Relaxed surfaces of LaSrFeMoO6 (P21)

Miller indices refer to the conventional cell with roughly a = 5.6 Å, b = 5.6 Å, c = 7.9 Å, beta = 90.0°. A slab's termination, or an adsorbate's site, needn't be the most stable one. Unless it was free, the lattice is the bulk crystal's, which may come from another functional.

A (101) slab with O added as an adsorbate (4 Fe, 4 La, 4 Mo, 25 O and 4 Sr atoms, net moment 14 μB), relaxed in RPBE with the first 23 atoms held:
41
Lattice="5.7524 0 0 0 9.8292 0 0 0 24.7709" pbc="T T F"
Fe 2.709 9.289 7.085
O 3.154 1.256 7.248
Sr 0.004 1.504 7.441
O 5.646 6.092 7.443
O 0.914 8.844 7.409
O 3.928 8.112 7.849
O 1.723 3.662 7.889
La 3.207 5.622 7.95
O 4.474 3.518 8.236
Mo 5.751 7.541 8.533
Mo 2.912 2.442 8.856
O 1.643 6.587 9.464
O 1.301 1.521 9.554
La 0.299 4.294 9.925
O 4.529 6.205 9.927
O 4.076 1.336 9.989
O 5.711 8.765 10.067
Sr 2.785 8.952 10.138
O 2.75 3.809 10.392
Fe 0.045 0.858 10.913
Fe 2.921 5.714 11.358
O 5.626 2.763 11.879
O 2.835 7.636 12.204
O 1.717 0.32 12.328
O 1.152 5.267 12.298
Sr 5.659 7.495 12.265
La 3.2 2.357 12.375
O 4.168 5.021 12.722
O 4.51 0.068 12.78
Mo 0.014 4.22 13.579
Mo 2.91 9.01 13.645
O 1.568 3.244 14.081
O 4.621 2.953 14.392
O 1.344 8.054 14.362
Sr 2.712 5.724 14.615
O 4.073 7.794 14.611
La 0.287 1.014 14.651
O 2.73 0.55 14.807
O 0.117 5.462 14.913
Fe 5.665 7.969 15.662
O 5.741 9.566 16.451

A (101) slab with CO added as an adsorbate (1 C, 4 Fe, 4 La, 4 Mo, 25 O and 4 Sr atoms, net moment 12 μB), relaxed in RPBE with the first 23 atoms held:
42
Lattice="5.7524 0 0 0 9.8292 0 0 0 24.7709" pbc="T T F"
Fe 2.709 9.289 7.085
O 3.154 1.256 7.248
Sr 0.004 1.504 7.441
O 5.646 6.092 7.443
O 0.914 8.844 7.409
O 3.928 8.112 7.849
O 1.723 3.662 7.889
La 3.207 5.622 7.95
O 4.474 3.518 8.236
Mo 5.751 7.541 8.533
Mo 2.912 2.442 8.856
O 1.643 6.587 9.464
O 1.301 1.521 9.554
La 0.299 4.294 9.925
O 4.529 6.205 9.927
O 4.076 1.336 9.989
O 5.711 8.765 10.067
Sr 2.785 8.952 10.138
O 2.75 3.809 10.392
Fe 0.045 0.858 10.913
Fe 2.921 5.714 11.358
O 5.626 2.763 11.879
O 2.835 7.636 12.204
O 1.156 5.237 12.191
Sr 5.655 7.456 12.193
O 1.591 0.394 12.331
La 3.179 2.283 12.358
O 4.145 5.031 12.735
O 4.444 9.817 12.824
Mo 0.051 4.177 13.422
Mo 2.886 8.809 13.772
O 1.611 3.123 14.043
La 0.344 0.969 14.331
O 1.095 8.275 14.332
O 4.622 2.931 14.399
O 2.722 0.497 14.795
O 0.248 5.432 14.846
O 3.915 7.638 14.761
Sr 2.983 5.035 14.918
Fe 5.724 7.222 15.574
C 0.07 7.512 17.343
O 0.147 7.683 18.504

A (101) slab (4 Fe, 4 La, 4 Mo, 24 O and 4 Sr atoms, net moment 12 μB), relaxed in RPBE with the first 23 atoms held:
40
Lattice="5.7524 0 0 0 9.8292 0 0 0 24.7709" pbc="T T F"
Fe 2.709 9.289 7.085
O 3.154 1.256 7.248
Sr 0.004 1.504 7.441
O 5.646 6.092 7.443
O 0.914 8.844 7.409
O 3.928 8.112 7.849
O 1.723 3.662 7.889
La 3.207 5.622 7.95
O 4.474 3.518 8.236
Mo 5.751 7.541 8.533
Mo 2.912 2.442 8.856
O 1.643 6.587 9.464
O 1.301 1.521 9.554
La 0.299 4.294 9.925
O 4.529 6.205 9.927
O 4.076 1.336 9.989
O 5.711 8.765 10.067
Sr 2.785 8.952 10.138
O 2.75 3.809 10.392
Fe 0.045 0.858 10.913
Fe 2.921 5.714 11.358
O 5.626 2.763 11.879
O 2.835 7.636 12.204
Sr 5.661 7.449 12.132
O 1.651 0.365 12.343
La 3.175 2.274 12.346
O 1.199 5.237 12.282
O 4.177 5.05 12.715
O 4.519 9.814 12.807
Mo 0.034 4.129 13.412
Mo 2.871 8.858 13.739
O 1.594 3.052 14.033
La 0.327 0.95 14.32
O 4.596 2.908 14.38
O 1.053 8.286 14.424
O 2.769 0.484 14.823
Sr 2.878 5.064 14.826
O 3.788 7.558 14.866
O 0.274 5.314 15.019
Fe 5.581 7.111 15.185
